Relaxed structures: Pm-3m ScPt3(100) on P21/m PbTi3O7(001)

5 cells of ScPt3(100) on 3 of PbTi3O7(001), with [010] along [010]; the film is strained by −0.6% and −4.2% in the plane and +2.7% along its normal. The learned potential PET-MAD placed the film on the substrate, for up to three pairs of terminations. DFT then relaxed up to 6 Å on each side of the interface, with the rest of the substrate held and the rest of the film rigid, and the same atoms of each slab alone.

The interface (84 O, 12 Pb, 45 Pt, 15 Sc and 36 Ti atoms), relaxed in r2SCAN+rVV10:
192
Lattice="3.8079 0 0 0 19.7543 0 0 0 46.08" pbc="T T F"
O 0.955 0.889 6.67
O 0.955 7.474 6.67
O 0.955 14.059 6.67
O 0.955 3.872 7.149
O 0.955 10.457 7.149
O 0.955 17.042 7.149
Ti 0.956 5.826 7.397
Ti 0.956 12.411 7.397
Ti 0.956 18.995 7.397
O 2.858 5.766 7.69
O 2.858 12.35 7.69
O 2.858 18.935 7.69
Ti 0.956 2.302 7.948
Ti 0.956 8.887 7.948
Ti 0.956 15.472 7.948
O 2.858 1.983 8.529
O 2.858 8.568 8.529
O 2.858 15.153 8.529
O 0.954 6.561 9.156
O 0.954 13.146 9.156
O 0.954 19.731 9.156
Ti 2.859 6.417 9.566
Ti 2.859 13.002 9.566
Ti 2.859 19.587 9.566
O 0.954 2.863 9.947
O 0.954 9.448 9.947
O 0.954 16.033 9.947
O 2.86 4.82 10.279
O 2.86 11.405 10.279
O 2.86 17.989 10.279
Ti 2.854 2.895 10.413
Ti 2.854 9.48 10.413
Ti 2.854 16.065 10.413
O 2.855 0.94 11.076
O 2.855 7.525 11.076
O 2.855 14.11 11.076
O 2.856 3.151 12.236
O 2.856 9.736 12.236
O 2.856 16.321 12.236
Pb 0.952 4.875 12.487
Pb 0.952 11.46 12.487
Pb 0.952 18.045 12.487
Ti 2.856 1.275 13.018
Ti 2.856 7.86 13.018
Ti 2.856 14.445 13.018
O 0.952 1.482 13.305
O 0.952 8.067 13.305
O 0.952 14.652 13.305
O 2.856 6.071 13.506
O 2.856 12.656 13.506
O 2.856 19.241 13.506
O 0.952 4.048 14.675
O 0.952 10.633 14.675
O 0.952 17.218 14.675
O 2.856 2.053 14.876
O 2.856 8.638 14.876
O 2.856 15.222 14.876
Ti 0.952 2.26 15.163
Ti 0.952 8.844 15.163
Ti 0.952 15.429 15.163
Pb 2.856 5.244 15.694
Pb 2.856 11.829 15.694
Pb 2.856 18.414 15.694
O 0.952 0.384 15.945
O 0.952 6.968 15.945
O 0.952 13.553 15.945
O 0.952 2.64 17.119
O 0.952 9.225 17.119
O 0.952 15.81 17.119
Ti 0.952 0.667 17.743
Ti 0.952 7.252 17.743
Ti 0.952 13.837 17.743
O 0.952 5.335 18.031
O 0.952 11.92 18.031
O 0.952 18.504 18.031
O 2.856 0.746 18.147
O 2.856 7.33 18.147
O 2.856 13.915 18.147
Ti 0.952 3.701 18.712
Ti 0.952 10.285 18.712
Ti 0.952 16.87 18.712
O 2.856 3.442 19.173
O 2.856 10.027 19.173
O 2.856 16.611 19.173
O 0.952 1.618 19.621
O 0.952 8.203 19.621
O 0.952 14.788 19.621
Ti 2.856 1.359 20.083
Ti 2.856 7.944 20.083
Ti 2.856 14.529 20.083
O 0.952 4.314 20.647
O 0.952 10.899 20.647
O 0.952 17.484 20.647
O 2.856 6.31 20.763
O 2.856 12.895 20.763
O 2.856 19.479 20.763
Ti 2.856 4.393 21.051
Ti 2.856 10.977 21.051
Ti 2.856 17.562 21.051
O 2.844 9.033 21.642
O 2.856 15.572 21.6
O 2.863 2.44 21.661
O 2.882 11.271 22.841
O 2.853 17.764 22.834
O 2.813 4.655 22.871
Pb 0.945 12.97 22.925
Pb 1.221 6.534 23.032
Pb 0.937 19.547 23.114
Ti 2.853 15.808 23.515
Ti 2.839 2.761 23.706
Ti 2.912 9.518 23.804
O 0.95 15.968 23.794
O 2.86 14.042 23.872
O 2.838 0.98 23.96
O 2.927 7.733 23.982
O 0.932 2.97 24.134
O 0.995 9.784 24.154
O 2.853 16.545 25.333
O 0.943 18.608 25.36
Ti 0.948 16.817 25.532
O 2.896 10.307 25.623
O 2.836 3.129 25.706
Ti 0.932 3.036 26.137
Ti 0.992 10.274 26.119
Pb 2.846 19.594 26.611
Pb 2.789 6.39 26.755
Pb 2.844 13.972 26.811
O 0.928 4.587 27.101
O 0.985 8.766 27.073
O 0.979 11.892 27.069
O 0.95 15.917 27.111
O 0.937 1.522 27.189
Sc 0.944 8.493 29.038
Sc 0.949 12.318 29.039
Sc 0.945 16.352 29.041
Sc 0.935 4.694 29.124
Sc 0.941 0.804 29.176
Pt 2.846 18.514 29.258
Pt 2.844 6.599 29.42
Pt 2.843 2.709 29.499
Pt 2.852 10.455 29.534
Pt 2.85 14.315 29.453
Pt 2.847 16.453 31.236
Pt 2.846 0.631 31.346
Pt 0.942 18.411 31.277
Pt 0.941 2.631 31.428
Pt 2.845 4.623 31.405
Pt 0.941 6.568 31.403
Pt 2.846 8.511 31.417
Pt 0.944 10.488 31.446
Pt 2.848 12.466 31.428
Pt 0.944 14.478 31.384
Sc 0.943 16.449 33.344
Sc 0.942 0.61 33.379
Pt 2.846 2.6 33.426
Sc 0.942 4.591 33.413
Pt 2.846 6.556 33.429
Sc 0.943 8.522 33.417
Pt 2.847 10.507 33.443
Sc 0.943 12.499 33.412
Pt 2.847 14.473 33.404
Pt 2.846 18.401 33.359
Pt 2.847 0.633 35.437
Pt 0.942 2.608 35.436
Pt 2.847 4.584 35.437
Pt 0.942 6.559 35.436
Pt 2.847 8.535 35.437
Pt 0.942 10.51 35.436
Pt 2.847 12.486 35.437
Pt 0.942 14.46 35.436
Pt 2.847 16.436 35.437
Pt 0.942 18.411 35.436
Pt 2.846 2.609 37.443
Pt 2.846 6.56 37.443
Pt 2.846 10.511 37.443
Pt 2.846 14.462 37.443
Pt 2.846 18.413 37.443
Sc 0.943 0.632 37.508
Sc 0.943 4.583 37.508
Sc 0.943 8.534 37.508
Sc 0.943 12.485 37.508
Sc 0.943 16.436 37.508
Pt 2.845 0.632 39.419
Pt 0.942 2.607 39.423
Pt 2.845 4.583 39.419
Pt 0.942 6.558 39.423
Pt 2.845 8.533 39.419
Pt 0.942 10.509 39.423
Pt 2.845 12.484 39.419
Pt 0.942 14.46 39.423
Pt 2.845 16.435 39.419
Pt 0.942 18.41 39.423

The strained slab of Pm-3m ScPt3(100) alone (45 Pt and 15 Sc atoms), relaxed in r2SCAN+rVV10:
60
Lattice="3.8079 0 0 0 19.7543 0 0 0 24" pbc="T T F"
Sc 0.941 0.62 6.981
Sc 0.941 4.571 6.981
Sc 0.941 8.522 6.981
Sc 0.941 12.473 6.981
Sc 0.941 16.423 6.981
Pt 2.845 2.595 7.057
Pt 2.845 6.546 7.057
Pt 2.845 10.497 7.057
Pt 2.845 14.448 7.057
Pt 2.845 18.399 7.057
Pt 2.845 0.62 9.045
Pt 2.845 4.571 9.045
Pt 2.845 8.522 9.045
Pt 2.845 12.473 9.045
Pt 2.845 16.423 9.045
Pt 0.941 2.595 9.051
Pt 0.941 6.546 9.051
Pt 0.941 10.497 9.051
Pt 0.941 14.448 9.051
Pt 0.941 18.399 9.051
Sc 0.941 0.62 11.077
Pt 2.845 2.595 11.075
Sc 0.941 4.571 11.077
Pt 2.845 6.546 11.075
Sc 0.941 8.522 11.077
Pt 2.845 10.497 11.075
Sc 0.941 12.473 11.077
Pt 2.845 14.448 11.075
Sc 0.941 16.423 11.077
Pt 2.845 18.399 11.075
Pt 2.845 0.62 13.107
Pt 0.941 2.595 13.106
Pt 2.845 4.571 13.107
Pt 0.941 6.546 13.106
Pt 2.845 8.522 13.107
Pt 0.941 10.497 13.106
Pt 2.845 12.473 13.107
Pt 0.941 14.448 13.106
Pt 2.845 16.424 13.107
Pt 0.941 18.399 13.106
Pt 2.844 2.596 15.114
Pt 2.844 6.547 15.114
Pt 2.844 10.498 15.114
Pt 2.844 14.449 15.114
Pt 2.844 18.4 15.114
Sc 0.941 0.62 15.178
Sc 0.941 4.571 15.178
Sc 0.941 8.521 15.178
Sc 0.941 12.472 15.178
Sc 0.941 16.423 15.178
Pt 2.844 0.619 17.09
Pt 0.94 2.594 17.094
Pt 2.844 4.57 17.09
Pt 0.94 6.545 17.094
Pt 2.844 8.521 17.09
Pt 0.94 10.496 17.094
Pt 2.844 12.472 17.09
Pt 0.94 14.447 17.094
Pt 2.844 16.422 17.09
Pt 0.94 18.398 17.094

The interface (84 O, 12 Pb, 45 Pt, 15 Sc and 36 Ti atoms), relaxed in r2SCAN+rVV10:
192
Lattice="3.8079 0 0 0 19.7543 0 0 0 46.08" pbc="T T F"
O 2.854 1.172 6.978
O 2.854 7.757 6.978
O 2.854 14.341 6.978
Pb 0.947 2.668 7.23
Pb 0.947 9.253 7.23
Pb 0.947 15.838 7.23
O 2.854 4.562 8.137
O 2.854 11.147 8.137
O 2.854 17.732 8.137
Ti 2.851 6.394 8.184
Ti 2.851 12.979 8.184
Ti 2.851 19.564 8.184
O 0.948 6.572 8.474
O 0.948 13.157 8.474
O 0.948 19.742 8.474
O 0.948 2.515 9.542
O 0.948 9.1 9.542
O 0.948 15.685 9.542
O 2.852 0.556 10
O 2.852 7.141 10
O 2.852 13.726 10
Ti 0.949 0.778 10.267
Ti 0.949 7.363 10.267
Ti 0.949 13.948 10.267
Pb 2.853 3.824 10.388
Pb 2.853 10.409 10.388
Pb 2.853 16.994 10.388
O 0.948 5.472 10.99
O 0.948 12.057 10.99
O 0.948 18.642 10.99
O 0.949 1.133 12.162
O 0.949 7.718 12.162
O 0.949 14.303 12.162
Ti 0.952 5.727 12.783
Ti 0.952 12.312 12.783
Ti 0.952 18.896 12.783
O 0.952 3.81 13.071
O 0.952 10.395 13.071
O 0.952 16.979 13.071
O 2.856 5.806 13.187
O 2.856 12.39 13.187
O 2.856 18.975 13.187
Ti 0.952 2.176 13.751
Ti 0.952 8.76 13.751
Ti 0.952 15.345 13.751
O 2.856 1.917 14.212
O 2.856 8.502 14.212
O 2.856 15.086 14.212
O 0.952 0.093 14.661
O 0.952 6.678 14.661
O 0.952 13.263 14.661
Ti 2.856 6.419 15.122
Ti 2.856 13.004 15.122
Ti 2.856 19.589 15.122
O 0.952 2.789 15.687
O 0.952 9.374 15.687
O 0.952 15.959 15.687
O 2.856 4.785 15.803
O 2.856 11.37 15.803
O 2.856 17.954 15.803
Ti 2.856 2.868 16.091
Ti 2.856 9.453 16.091
Ti 2.856 16.037 16.091
O 2.856 0.895 16.715
O 2.856 7.479 16.715
O 2.856 14.064 16.715
O 2.856 3.151 17.889
O 2.856 9.736 17.889
O 2.856 16.321 17.889
Pb 0.952 4.875 18.139
Pb 0.952 11.46 18.139
Pb 0.952 18.045 18.139
Ti 2.856 1.275 18.67
Ti 2.856 7.86 18.67
Ti 2.856 14.445 18.67
O 0.952 1.482 18.958
O 0.952 8.067 18.958
O 0.952 14.652 18.958
O 2.856 6.071 19.159
O 2.856 12.656 19.159
O 2.856 19.241 19.159
O 0.952 4.048 20.328
O 0.952 10.633 20.328
O 0.952 17.218 20.328
O 2.856 2.053 20.529
O 2.856 8.638 20.529
O 2.856 15.222 20.529
Ti 0.952 2.26 20.816
Ti 0.952 8.844 20.816
Ti 0.952 15.429 20.816
Pb 2.856 5.244 21.347
Pb 2.856 11.829 21.347
Pb 2.856 18.414 21.347
O 0.952 0.384 21.598
O 0.952 6.968 21.598
O 0.952 13.553 21.598
O 0.954 2.731 22.769
O 0.94 9.24 22.755
O 0.945 15.802 22.796
Ti 0.963 0.594 23.394
Ti 0.939 7.214 23.373
Ti 0.95 13.829 23.404
O 2.87 0.85 23.644
O 2.845 7.312 23.676
O 0.944 11.925 23.743
O 0.952 18.49 23.749
O 0.941 5.321 23.817
O 2.855 13.909 23.831
Ti 0.94 3.636 24.353
Ti 0.934 10.267 24.355
Ti 0.94 16.82 24.413
O 2.837 9.991 24.814
O 2.843 16.586 24.84
O 2.843 3.477 25.004
O 0.968 1.659 25.226
O 0.936 8.19 25.205
O 0.955 14.746 25.318
Ti 2.835 7.977 25.595
Ti 2.875 1.371 25.659
Ti 2.846 14.501 25.782
O 2.849 19.366 25.914
O 2.825 6.264 26.181
O 0.932 10.693 26.368
O 2.899 12.829 26.47
O 0.932 17.318 26.459
Ti 2.812 4.574 26.707
Ti 2.812 17.759 26.684
O 0.912 4.309 26.795
Ti 2.824 10.965 26.75
O 2.86 8.725 27.29
O 2.929 15.646 27.328
O 2.997 1.726 27.45
Sc 0.883 8.91 28.558
Sc 0.845 16.491 28.573
Sc 0.797 0.802 28.785
Sc 0.877 4.807 29.002
Sc 0.844 12.701 28.962
Pt 2.765 2.963 29.108
Pt 2.769 6.696 29.065
Pt 2.763 18.48 29.052
Pt 2.767 10.849 29.172
Pt 2.721 14.588 29.179
Pt 2.764 0.84 30.909
Pt 2.766 8.752 30.941
Pt 0.864 6.827 31.04
Pt 0.859 18.63 30.998
Pt 0.867 2.787 31.088
Pt 2.767 4.803 31.057
Pt 0.86 10.706 31.088
Pt 2.755 12.733 31.112
Pt 0.85 14.697 31.115
Pt 2.759 16.653 31.074
Sc 0.86 0.836 33.045
Pt 2.769 2.819 33.089
Sc 0.863 4.809 33.083
Pt 2.766 6.776 33.076
Sc 0.861 8.75 33.055
Pt 2.764 10.73 33.098
Sc 0.858 12.705 33.104
Pt 2.763 14.701 33.121
Sc 0.858 16.683 33.08
Pt 2.763 18.65 33.062
Pt 2.764 0.857 35.112
Pt 0.86 2.832 35.111
Pt 2.764 4.808 35.112
Pt 0.86 6.783 35.111
Pt 2.764 8.759 35.112
Pt 0.86 10.734 35.111
Pt 2.764 12.71 35.112
Pt 0.86 14.685 35.111
Pt 2.764 16.66 35.112
Pt 0.86 18.635 35.111
Pt 2.763 2.833 37.119
Pt 2.763 6.784 37.119
Pt 2.763 10.735 37.119
Pt 2.763 14.686 37.119
Pt 2.763 18.637 37.119
Sc 0.86 0.856 37.184
Sc 0.86 4.807 37.184
Sc 0.86 8.758 37.184
Sc 0.86 12.709 37.184
Sc 0.86 16.66 37.184
Pt 2.762 0.856 39.095
Pt 0.859 2.831 39.099
Pt 2.762 4.807 39.095
Pt 0.859 6.782 39.099
Pt 2.762 8.758 39.095
Pt 0.859 10.733 39.099
Pt 2.762 12.708 39.095
Pt 0.859 14.684 39.099
Pt 2.762 16.659 39.095
Pt 0.859 18.634 39.099

The interface (84 O, 12 Pb, 45 Pt, 15 Sc and 36 Ti atoms), relaxed in r2SCAN+rVV10:
192
Lattice="3.8079 0 0 0 19.7543 0 0 0 46.08" pbc="T T F"
O 0.955 0.889 6.814
O 0.955 7.474 6.814
O 0.955 14.059 6.814
O 0.955 3.872 7.293
O 0.955 10.457 7.293
O 0.955 17.042 7.293
Ti 0.956 5.826 7.541
Ti 0.956 12.411 7.541
Ti 0.956 18.995 7.541
O 2.858 5.766 7.834
O 2.858 12.35 7.834
O 2.858 18.935 7.834
Ti 0.956 2.302 8.092
Ti 0.956 8.887 8.092
Ti 0.956 15.472 8.092
O 2.858 1.983 8.673
O 2.858 8.568 8.673
O 2.858 15.153 8.673
O 0.954 6.561 9.3
O 0.954 13.146 9.3
O 0.954 19.731 9.3
Ti 2.859 6.417 9.71
Ti 2.859 13.002 9.71
Ti 2.859 19.587 9.71
O 0.954 2.863 10.091
O 0.954 9.448 10.091
O 0.954 16.033 10.091
O 2.86 4.82 10.423
O 2.86 11.405 10.423
O 2.86 17.989 10.423
Ti 2.854 2.895 10.557
Ti 2.854 9.48 10.557
Ti 2.854 16.065 10.557
O 2.855 0.94 11.22
O 2.855 7.525 11.22
O 2.855 14.11 11.22
O 2.856 3.151 12.38
O 2.856 9.736 12.38
O 2.856 16.321 12.38
Pb 0.952 4.875 12.631
Pb 0.952 11.46 12.631
Pb 0.952 18.045 12.631
Ti 2.856 1.275 13.162
Ti 2.856 7.86 13.162
Ti 2.856 14.445 13.162
O 0.952 1.482 13.449
O 0.952 8.067 13.449
O 0.952 14.652 13.449
O 2.856 6.071 13.65
O 2.856 12.656 13.65
O 2.856 19.241 13.65
O 0.952 4.048 14.819
O 0.952 10.633 14.819
O 0.952 17.218 14.819
O 2.856 2.053 15.02
O 2.856 8.638 15.02
O 2.856 15.222 15.02
Ti 0.952 2.26 15.307
Ti 0.952 8.844 15.307
Ti 0.952 15.429 15.307
Pb 2.856 5.244 15.839
Pb 2.856 11.829 15.839
Pb 2.856 18.414 15.839
O 0.952 0.384 16.089
O 0.952 6.968 16.089
O 0.952 13.553 16.089
O 0.952 2.64 17.263
O 0.952 9.225 17.263
O 0.952 15.81 17.263
Ti 0.952 0.667 17.887
Ti 0.952 7.252 17.887
Ti 0.952 13.837 17.887
O 0.952 5.335 18.175
O 0.952 11.92 18.175
O 0.952 18.504 18.175
O 2.856 0.746 18.291
O 2.856 7.33 18.291
O 2.856 13.915 18.291
Ti 0.952 3.701 18.856
Ti 0.952 10.285 18.856
Ti 0.952 16.87 18.856
O 2.856 3.442 19.317
O 2.856 10.027 19.317
O 2.856 16.611 19.317
O 0.952 1.618 19.765
O 0.952 8.203 19.765
O 0.952 14.788 19.765
Ti 2.856 1.359 20.227
Ti 2.856 7.944 20.227
Ti 2.856 14.529 20.227
O 0.952 4.314 20.791
O 0.952 10.899 20.791
O 0.952 17.484 20.791
O 2.856 6.31 20.907
O 2.856 12.895 20.907
O 2.856 19.479 20.907
Ti 2.856 4.393 21.195
Ti 2.856 10.977 21.195
Ti 2.856 17.562 21.195
O 2.881 2.407 21.812
O 2.857 8.997 21.819
O 2.84 15.594 21.795
O 2.88 4.645 22.988
O 2.863 11.239 22.988
O 2.842 17.826 22.995
Pb 0.94 12.948 23.256
Pb 0.928 19.535 23.332
Pb 1.031 6.361 23.41
Ti 2.923 2.768 23.733
Ti 2.806 15.928 23.737
Ti 2.876 9.329 23.778
O 1.012 2.951 24.054
O 0.97 9.538 24.099
O 0.907 16.111 24.065
O 2.837 14.148 24.18
O 2.857 1.006 24.28
O 2.897 7.577 24.308
O 2.947 3.591 25.537
O 2.872 10.2 25.565
O 0.983 12.307 25.64
O 2.793 16.666 25.566
O 0.889 18.797 25.632
O 1.1 5.583 25.696
Ti 1.016 3.69 25.843
Ti 0.903 16.982 25.843
Ti 0.965 10.472 25.852
Pb 2.619 0.412 26.639
Pb 2.827 13.613 26.559
Pb 3.054 6.716 26.753
O 1.145 2.311 27.026
O 0.926 9.735 27.5
O 0.827 16.156 27.451
Pt 1.537 3.082 28.984
Pt 3.454 5.016 29.007
Pt 1.581 11.004 29.045
Pt 1.522 6.946 29.106
Pt 3.434 8.945 29.077
Pt 3.497 12.862 29.123
Pt 1.578 14.799 29.061
Pt 3.447 16.843 29.078
Pt 1.576 18.843 29.118
Pt 3.492 1.036 29.199
Pt 1.576 4.902 31.04
Pt 1.593 1.049 31.126
Sc 3.485 3.01 31.058
Sc 3.474 6.921 31.065
Pt 1.62 8.907 31.067
Sc 3.497 10.884 31.072
Pt 1.598 12.862 31.077
Sc 3.5 14.848 31.06
Pt 1.648 16.835 31.067
Sc 3.502 18.804 31.091
Pt 3.496 1.018 33.12
Pt 1.588 3.003 33.129
Pt 3.49 4.969 33.11
Pt 1.587 6.925 33.096
Pt 3.503 8.905 33.088
Pt 1.599 10.893 33.106
Pt 3.501 12.869 33.12
Pt 1.6 14.837 33.107
Pt 3.511 16.808 33.091
Pt 1.596 18.787 33.138
Pt 1.592 1.009 35.141
Pt 1.592 4.96 35.141
Pt 1.592 8.911 35.141
Pt 1.592 12.862 35.141
Pt 1.592 16.812 35.141
Sc 3.497 2.981 35.15
Sc 3.497 6.932 35.15
Sc 3.497 10.883 35.15
Sc 3.497 14.834 35.15
Sc 3.497 18.785 35.15
Pt 3.497 1.005 37.184
Pt 1.592 2.982 37.195
Pt 3.497 4.956 37.184
Pt 1.592 6.933 37.195
Pt 3.497 8.907 37.184
Pt 1.592 10.884 37.195
Pt 3.497 12.858 37.184
Pt 1.592 14.835 37.195
Pt 3.497 16.809 37.184
Pt 1.592 18.786 37.195
Pt 1.59 1.004 39.189
Pt 1.59 4.955 39.189
Pt 1.59 8.906 39.189
Pt 1.59 12.857 39.189
Pt 1.59 16.808 39.189
Sc 3.497 2.98 39.329
Sc 3.497 6.931 39.329
Sc 3.497 10.882 39.329
Sc 3.497 14.833 39.329
Sc 3.497 18.784 39.329

The strained slab of Pm-3m ScPt3(100) alone (45 Pt and 15 Sc atoms), relaxed in r2SCAN+rVV10:
60
Lattice="3.8079 0 0 0 19.7543 0 0 0 24" pbc="T T F"
Pt 3.537 1.006 6.897
Pt 1.633 2.982 6.883
Pt 3.537 4.957 6.897
Pt 1.633 6.932 6.883
Pt 3.537 8.908 6.897
Pt 1.633 10.883 6.883
Pt 3.537 12.859 6.897
Pt 1.633 14.834 6.883
Pt 3.537 16.81 6.897
Pt 1.633 18.785 6.883
Sc 3.537 2.982 8.807
Sc 3.537 6.933 8.806
Sc 3.537 10.884 8.806
Sc 3.537 14.835 8.806
Sc 3.537 18.785 8.806
Pt 1.633 1.007 8.853
Pt 1.633 4.957 8.853
Pt 1.633 8.909 8.853
Pt 1.633 12.859 8.853
Pt 1.633 16.81 8.853
Pt 3.537 1.007 10.867
Pt 1.633 2.983 10.891
Pt 3.537 4.958 10.867
Pt 1.633 6.934 10.891
Pt 3.537 8.909 10.867
Pt 1.633 10.885 10.891
Pt 3.537 12.86 10.867
Pt 1.633 14.835 10.891
Pt 3.537 16.811 10.867
Pt 1.633 18.786 10.891
Pt 1.633 1.009 12.904
Sc 3.538 2.981 12.913
Pt 1.633 4.96 12.904
Sc 3.538 6.932 12.913
Pt 1.633 8.911 12.904
Sc 3.538 10.883 12.913
Pt 1.633 12.862 12.904
Sc 3.538 14.834 12.913
Pt 1.633 16.812 12.904
Sc 3.538 18.785 12.913
Pt 3.538 1.005 14.947
Pt 3.538 4.956 14.947
Pt 3.538 8.907 14.947
Pt 3.538 12.858 14.947
Pt 3.538 16.809 14.947
Pt 1.632 2.983 14.958
Pt 1.632 6.934 14.958
Pt 1.632 10.884 14.958
Pt 1.632 14.835 14.958
Pt 1.632 18.786 14.958
Pt 1.631 1.004 16.953
Pt 1.631 4.955 16.953
Pt 1.631 8.906 16.953
Pt 1.631 12.857 16.953
Pt 1.631 16.808 16.953
Sc 3.537 2.98 17.093
Sc 3.537 6.931 17.093
Sc 3.537 10.882 17.093
Sc 3.537 14.833 17.093
Sc 3.537 18.784 17.093
